Relaxed structures: P-421c Pd4Se(001) on I41/a CaWO4(001)

1 cell of Pd4Se(001) on 1 of CaWO4(001), with [100] along [100]; the film is strained by −0.6% and −0.6% in the plane and +1.1% along its normal. The learned potential PET-MAD placed the film on the substrate, for up to three pairs of terminations. DFT then relaxed up to 6 Å on each side of the interface, with the rest of the substrate held and the rest of the film rigid, and the same atoms of each slab alone.

The interface (7 Ca, 28 O, 20 Pd, 5 Se and 7 W atoms), relaxed in r2SCAN+rVV10:
67
Lattice="5.2217 0 0 0 5.2217 0 0 0 48" pbc="T T F"
O 4.329 1.166 6.992
O 0.888 4.069 6.992
W 5.217 0.004 7.977
Ca 2.607 2.612 8.001
O 1.287 0.911 8.879
O 3.929 4.314 8.876
O 3.968 1.751 9.79
O 1.252 3.473 9.793
Ca 2.609 0.001 10.731
W 5.221 2.611 10.739
O 0.816 1.363 11.718
O 4.404 3.86 11.718
O 3.429 1.351 12.604
O 1.793 3.87 12.604
Ca 0 0 13.581
W 2.611 2.611 13.581
O 1.351 1.793 14.559
O 3.87 3.429 14.559
O 3.87 0.818 15.418
O 1.351 4.404 15.418
W 2.611 0 16.396
Ca 0 2.611 16.396
O 1.793 1.26 17.374
O 3.429 3.962 17.374
O 4.404 1.26 18.233
O 0.818 3.962 18.233
W 0 0 19.21
Ca 2.611 2.611 19.21
O 1.26 0.818 20.188
O 3.962 4.404 20.188
O 3.991 1.78 21.048
O 1.237 3.439 21.051
W 0.005 2.605 22.041
Ca 2.617 5.219 22.027
O 0.899 1.385 23.007
O 4.346 3.832 23.009
O 3.535 1.292 23.837
O 1.721 3.931 23.856
W 2.633 2.609 24.704
Ca 0.015 5.22 24.834
O 1.456 1.766 25.725
O 3.824 3.432 25.726
Pd 0.794 1.326 27.73
Pd 4.567 3.79 27.724
Pd 3.358 1.203 28.697
Pd 2.01 3.891 28.701
Se 0.079 5.162 29.535
Pd 1.317 1.883 30.488
Pd 4.072 3.208 30.481
Pd 3.935 0.602 31.567
Pd 1.456 4.49 31.565
Se 2.698 2.55 32.441
Pd 0.765 1.333 33.325
Pd 4.634 3.756 33.327
Pd 3.377 1.157 34.414
Pd 2.017 3.941 34.416
Se 0.085 5.16 35.306
Pd 1.3 1.876 36.189
Pd 4.092 3.222 36.193
Pd 1.453 4.497 37.249
Pd 3.941 0.604 37.252
Se 2.691 2.546 38.136
Pd 0.813 1.355 39.143
Pd 4.577 3.738 39.138
Pd 3.418 1.085 39.997
Pd 1.971 4.012 39.99
Se 0.082 5.157 41.02

The strained slab of P-421c Pd4Se(001) alone (20 Pd and 5 Se atoms), relaxed in r2SCAN+rVV10:
25
Lattice="5.2217 0 0 0 5.2217 0 0 0 26.88" pbc="T T F"
Pd 0.882 1.429 6.817
Pd 4.529 3.646 6.815
Pd 3.408 1.19 7.707
Pd 2.004 3.881 7.709
Se 0.095 5.147 8.509
Pd 1.333 1.869 9.511
Pd 4.085 3.198 9.509
Pd 3.951 0.589 10.574
Pd 1.467 4.479 10.571
Se 2.71 2.537 11.462
Pd 0.778 1.321 12.338
Pd 4.646 3.743 12.34
Pd 3.389 1.144 13.427
Pd 2.029 3.928 13.429
Se 0.097 5.147 14.319
Pd 1.312 1.863 15.202
Pd 4.105 3.209 15.206
Pd 3.953 0.591 16.265
Pd 1.466 4.484 16.262
Se 2.703 2.533 17.148
Pd 0.825 1.342 18.156
Pd 4.59 3.726 18.151
Pd 3.431 1.072 19.01
Pd 1.983 4 19.003
Se 0.094 5.144 20.032

The interface (7 Ca, 28 O, 20 Pd, 5 Se and 7 W atoms), relaxed in r2SCAN+rVV10:
67
Lattice="5.2217 0 0 0 5.2217 0 0 0 48" pbc="T T F"
O 4.329 1.166 7.216
O 0.888 4.069 7.215
W 5.217 0.004 8.2
Ca 2.607 2.612 8.224
O 1.287 0.911 9.102
O 3.929 4.314 9.1
O 3.968 1.751 10.014
O 1.252 3.473 10.016
Ca 2.609 0.001 10.954
W 5.221 2.611 10.963
O 0.816 1.363 11.942
O 4.404 3.86 11.942
O 3.429 1.351 12.827
O 1.793 3.87 12.827
Ca 0 0 13.805
W 2.611 2.611 13.805
O 1.351 1.793 14.783
O 3.87 3.429 14.783
O 3.87 0.818 15.642
O 1.351 4.404 15.642
W 2.611 0 16.62
Ca 0 2.611 16.62
O 1.793 1.26 17.597
O 3.429 3.962 17.597
O 4.404 1.26 18.456
O 0.818 3.962 18.456
W 0 0 19.434
Ca 2.611 2.611 19.434
O 1.26 0.818 20.412
O 3.962 4.404 20.412
O 3.984 1.783 21.276
O 1.24 3.439 21.277
Ca 2.614 0 22.259
W 0.002 2.61 22.263
O 0.883 1.383 23.23
O 4.351 3.843 23.23
O 3.517 1.298 24.086
O 1.72 3.928 24.097
Ca 0.009 0.005 25.044
W 2.618 2.609 24.963
O 1.428 1.765 25.973
O 3.815 3.429 25.976
Pd 4.844 3.987 27.939
Pd 0.821 1.363 28.103
Se 2.923 0.152 28.537
Pd 1.677 3.569 29.622
Pd 3.939 2.048 29.677
Pd 4.25 4.703 30.632
Pd 1.485 0.872 30.714
Se 0.256 2.788 31.547
Pd 3.569 1.544 32.487
Pd 2.213 3.982 32.466
Pd 0.948 1.375 33.545
Pd 4.819 4.173 33.54
Se 2.885 0.164 34.433
Pd 4.092 2.1 35.325
Pd 1.669 3.453 35.323
Pd 1.485 0.855 36.372
Pd 4.284 4.694 36.372
Se 0.273 2.774 37.333
Pd 2.176 4.013 38.146
Pd 3.59 1.537 38.151
Pd 1.072 1.243 39.22
Pd 4.697 4.303 39.219
Se 2.886 0.167 40.439
Pd 1.617 3.356 40.746
Pd 4.164 2.194 40.753

The strained slab of P-421c Pd4Se(001) alone (20 Pd and 5 Se atoms), relaxed in r2SCAN+rVV10:
25
Lattice="5.2217 0 0 0 5.2217 0 0 0 25.92" pbc="T T F"
Se 2.805 0.414 6.582
Pd 4.478 3.888 6.727
Pd 0.541 1.225 7.039
Pd 1.657 3.866 7.978
Pd 3.516 1.954 8.303
Pd 4.1 4.739 9.282
Pd 1.379 0.788 9.549
Se 0.25 2.879 9.927
Pd 3.645 1.572 11.109
Pd 2.198 3.889 11.089
Pd 0.974 1.376 12.142
Pd 4.845 4.174 12.137
Se 2.912 0.165 13.03
Pd 4.118 2.101 13.922
Pd 1.695 3.454 13.92
Pd 1.511 0.855 14.969
Pd 4.311 4.695 14.969
Se 0.299 2.775 15.93
Pd 3.617 1.538 16.748
Pd 2.203 4.014 16.744
Pd 1.098 1.244 17.817
Pd 4.724 4.303 17.816
Se 2.913 0.168 19.036
Pd 4.19 2.194 19.35
Pd 1.643 3.357 19.343

The interface (7 Ca, 28 O, 20 Pd, 5 Se and 7 W atoms), relaxed in r2SCAN+rVV10:
67
Lattice="5.2217 0 0 0 5.2217 0 0 0 48" pbc="T T F"
O 4.329 1.166 7.272
O 0.888 4.069 7.272
W 5.217 0.004 8.257
Ca 2.607 2.612 8.281
O 1.287 0.911 9.159
O 3.929 4.314 9.156
O 3.968 1.751 10.07
O 1.252 3.473 10.073
Ca 2.609 0.001 11.011
W 5.221 2.611 11.02
O 0.816 1.363 11.998
O 4.404 3.86 11.999
O 3.429 1.351 12.884
O 1.793 3.87 12.884
Ca 0 0 13.862
W 2.611 2.611 13.862
O 1.351 1.793 14.84
O 3.87 3.429 14.84
O 3.87 0.818 15.698
O 1.351 4.404 15.698
W 2.611 0 16.676
Ca 0 2.611 16.676
O 1.793 1.26 17.654
O 3.429 3.962 17.654
O 4.404 1.26 18.513
O 0.818 3.962 18.513
W 0 0 19.491
Ca 2.611 2.611 19.491
O 1.26 0.818 20.469
O 3.962 4.404 20.469
O 3.986 1.788 21.328
O 1.236 3.439 21.332
Ca 2.611 0.009 22.309
W 5.219 2.617 22.322
O 0.881 1.388 23.285
O 4.347 3.857 23.282
O 3.52 1.329 24.119
O 1.714 3.934 24.135
W 2.626 2.633 25.013
Ca 0.003 0.018 25.076
O 1.448 1.812 26.043
O 3.786 3.487 26.035
Se 4.311 0.77 27.868
Pd 0.91 2.305 28.348
Pd 3.473 3.65 28.53
Pd 0.696 4.867 29.322
Pd 3.006 1.065 29.824
Se 2.08 3.278 30.484
Pd 0.189 1.846 31.096
Pd 4.119 4.309 31.399
Pd 1.484 4.713 32.397
Pd 2.795 1.92 32.467
Se 4.754 0.716 33.275
Pd 0.738 2.652 34.167
Pd 3.537 4.005 34.165
Pd 0.923 0.034 35.256
Pd 3.361 1.395 35.254
Se 2.144 3.325 36.122
Pd 0.206 2.092 37.024
Pd 4.079 4.56 37.024
Pd 2.817 1.966 38.069
Pd 1.469 4.689 38.069
Se 4.754 0.712 39.062
Pd 0.786 2.624 39.905
Pd 3.498 4.027 39.905
Pd 3.231 1.52 40.743
Pd 1.051 5.131 40.749

The strained slab of P-421c Pd4Se(001) alone (20 Pd and 5 Se atoms), relaxed in r2SCAN+rVV10:
25
Lattice="5.2217 0 0 0 5.2217 0 0 0 26.88" pbc="T T F"
Se 4.74 0.779 6.871
Pd 0.695 2.68 7.862
Pd 3.562 4.1 7.862
Pd 0.911 0.091 8.763
Pd 3.346 1.467 8.763
Se 2.129 3.389 9.709
Pd 0.178 2.162 10.61
Pd 4.078 4.619 10.611
Pd 2.789 1.998 11.675
Pd 1.467 4.782 11.672
Se 4.742 0.78 12.559
Pd 3.525 4.07 13.449
Pd 0.726 2.716 13.451
Pd 0.911 0.099 14.54
Pd 3.349 1.459 14.538
Se 2.132 3.39 15.406
Pd 0.194 2.157 16.308
Pd 4.067 4.625 16.308
Pd 2.805 2.031 17.353
Pd 1.457 4.754 17.354
Se 4.742 0.776 18.346
Pd 0.774 2.688 19.189
Pd 3.486 4.092 19.189
Pd 3.218 1.585 20.027
Pd 1.039 5.196 20.033
